Relaxed structures: Fm-3m Ag(111) on P63/mmc Li3P(0001)

9 cells of Ag(111) on 4 of Li3P(0001), with [01-1] along [11-20]; the film is strained by −2.5% and −2.5% in the plane and +2.2% along its normal. The learned potential PET-MAD placed the film on the substrate, for up to three pairs of terminations. DFT then relaxed up to 6 Å on each side of the interface, with the rest of the substrate held and the rest of the film rigid, and the same atoms of each slab alone.

The interface (Ag45Li72P24), relaxed in r2SCAN+rVV10:
141
Lattice="8.4421 0 0 -4.221 7.3111 0 0 0 46.08" pbc="T T F"
Li 2.112 1.22 6.606
Li 6.333 1.22 6.606
Li 0.001 4.876 6.606
Li 4.223 4.876 6.606
P -0.001 2.437 7.741
P 4.22 2.437 7.741
P -2.111 6.093 7.741
P 2.11 6.093 7.741
Li 0 0 7.854
Li 4.221 0 7.854
Li -2.111 3.655 7.854
Li 2.11 3.655 7.854
Li 2.109 1.218 9.03
Li 6.33 1.218 9.03
Li -0.002 4.874 9.03
Li 4.219 4.874 9.03
Li -0.002 2.437 10.266
Li 4.219 2.437 10.266
Li -2.113 6.093 10.266
Li 2.108 6.093 10.266
Li 0 0 11.504
Li 4.221 0 11.504
P 2.11 1.219 11.504
P 6.332 1.219 11.504
Li -2.111 3.656 11.504
Li 2.111 3.656 11.504
P 0 4.874 11.504
P 4.221 4.874 11.504
Li 0 2.437 12.755
Li 4.221 2.437 12.755
Li -2.111 6.093 12.755
Li 2.111 6.093 12.755
Li 2.11 1.219 14.019
Li 6.332 1.219 14.019
Li 0 4.874 14.019
Li 4.221 4.874 14.019
Li 0 0 15.271
Li 4.221 0 15.271
P 0 2.437 15.271
P 4.221 2.437 15.271
Li -2.111 3.656 15.271
Li 2.111 3.656 15.271
P -2.111 6.093 15.271
P 2.111 6.093 15.271
Li 2.11 1.219 16.522
Li 6.332 1.219 16.522
Li 0 4.874 16.522
Li 4.221 4.874 16.522
Li 0 2.437 17.786
Li 4.221 2.437 17.786
Li -2.111 6.093 17.786
Li 2.111 6.093 17.786
Li 0 0 19.038
Li 4.221 0 19.038
P 2.11 1.219 19.038
P 6.332 1.219 19.038
Li -2.111 3.656 19.038
Li 2.111 3.656 19.038
P 0 4.874 19.038
P 4.221 4.874 19.038
Li 0 2.437 20.289
Li 4.221 2.437 20.289
Li -2.111 6.093 20.289
Li 2.111 6.093 20.289
Li 2.11 1.219 21.553
Li 6.332 1.219 21.553
Li 0 4.874 21.553
Li 4.221 4.874 21.553
Li 4.221 0.004 22.818
Li 8.435 0.003 22.813
P 0.006 2.44 22.805
P 4.216 2.439 22.806
Li 2.11 3.657 22.787
Li 6.327 3.652 22.818
P -2.11 6.092 22.765
P 2.111 6.085 22.806
Li 2.103 1.24 24.031
Li 6.328 1.217 24.044
Li 0.016 4.862 24.02
Li 4.202 4.869 24.037
Li -2.078 6.086 25.176
Li 0.042 2.488 25.337
Li 4.168 2.458 25.338
Li 2.08 6.029 25.338
P 6.32 1.221 26.519
Li 8.433 0.002 26.565
P 2.099 1.221 26.572
P -0.02 4.881 26.561
P 4.207 4.877 26.579
Li 4.218 0 26.69
Li 6.325 3.653 26.661
Li 2.094 3.659 27.143
Li -2.139 6.099 27.432
Li -0.184 2.304 27.792
Li 4.39 2.345 27.793
Li 2.144 6.31 27.793
Ag 2.115 0.63 29.174
Ag -0.523 5.18 29.168
Ag 4.734 5.17 29.186
Ag 4.878 0.376 29.941
Ag 6.337 2.903 29.941
Ag 7.794 0.379 29.954
Ag 0.711 2.856 30.147
Ag 3.509 2.85 30.159
Ag 2.105 5.274 30.151
Ag -2.118 6.107 31.34
Ag 6.326 1.229 32.333
Ag 0.734 1.166 32.364
Ag 3.479 1.159 32.36
Ag -0.741 3.729 32.357
Ag 4.963 3.731 32.357
Ag 0.628 6.1 32.36
Ag 3.584 6.103 32.363
Ag 2.109 3.663 32.456
Ag -0.678 2.024 34.728
Ag 2.136 2.024 34.728
Ag 4.95 2.024 34.728
Ag -2.085 4.461 34.728
Ag 0.729 4.461 34.728
Ag 3.543 4.461 34.728
Ag -3.492 6.898 34.728
Ag -0.678 6.898 34.728
Ag 2.136 6.898 34.728
Ag 2.141 0.398 37.127
Ag 4.955 0.398 37.127
Ag 7.769 0.398 37.127
Ag 0.734 2.835 37.127
Ag 3.548 2.835 37.127
Ag 6.362 2.835 37.127
Ag -0.673 5.272 37.127
Ag 2.141 5.272 37.127
Ag 4.955 5.272 37.127
Ag 0.732 1.212 39.54
Ag 3.546 1.212 39.54
Ag 6.36 1.212 39.54
Ag -0.675 3.649 39.54
Ag 2.139 3.649 39.54
Ag 4.953 3.649 39.54
Ag -2.082 6.086 39.54
Ag 0.732 6.086 39.54
Ag 3.546 6.086 39.54

The strained slab of Fm-3m Ag(111) alone (Ag45), relaxed in r2SCAN+rVV10:
45
Lattice="8.4421 0 0 -4.221 7.3111 0 0 0 23.04" pbc="T T F"
Ag 2.111 0.412 6.705
Ag 4.926 0.41 6.71
Ag 7.74 0.408 6.709
Ag 0.704 2.849 6.707
Ag 3.519 2.847 6.706
Ag 6.334 2.847 6.706
Ag -0.702 5.286 6.707
Ag 2.113 5.283 6.713
Ag 4.926 5.284 6.708
Ag 0.704 1.228 9.127
Ag 3.517 1.228 9.128
Ag 6.331 1.226 9.127
Ag -0.705 3.663 9.126
Ag 2.11 3.666 9.127
Ag 4.924 3.664 9.128
Ag -2.111 6.102 9.125
Ag 0.702 6.1 9.129
Ag 3.517 6.103 9.129
Ag -0.706 2.044 11.522
Ag 2.108 2.044 11.522
Ag 4.922 2.044 11.522
Ag -2.113 4.481 11.522
Ag 0.701 4.481 11.522
Ag 3.515 4.481 11.522
Ag -3.52 6.918 11.522
Ag -0.706 6.918 11.522
Ag 2.108 6.918 11.522
Ag 2.113 0.418 13.921
Ag 4.927 0.418 13.921
Ag 7.741 0.418 13.921
Ag 0.706 2.855 13.921
Ag 3.52 2.855 13.921
Ag 6.334 2.855 13.921
Ag -0.701 5.292 13.921
Ag 2.113 5.292 13.921
Ag 4.927 5.292 13.921
Ag 0.704 1.232 16.335
Ag 3.518 1.232 16.335
Ag 6.332 1.232 16.335
Ag -0.703 3.669 16.335
Ag 2.111 3.669 16.335
Ag 4.925 3.669 16.335
Ag -2.11 6.106 16.335
Ag 0.704 6.106 16.335
Ag 3.518 6.106 16.335
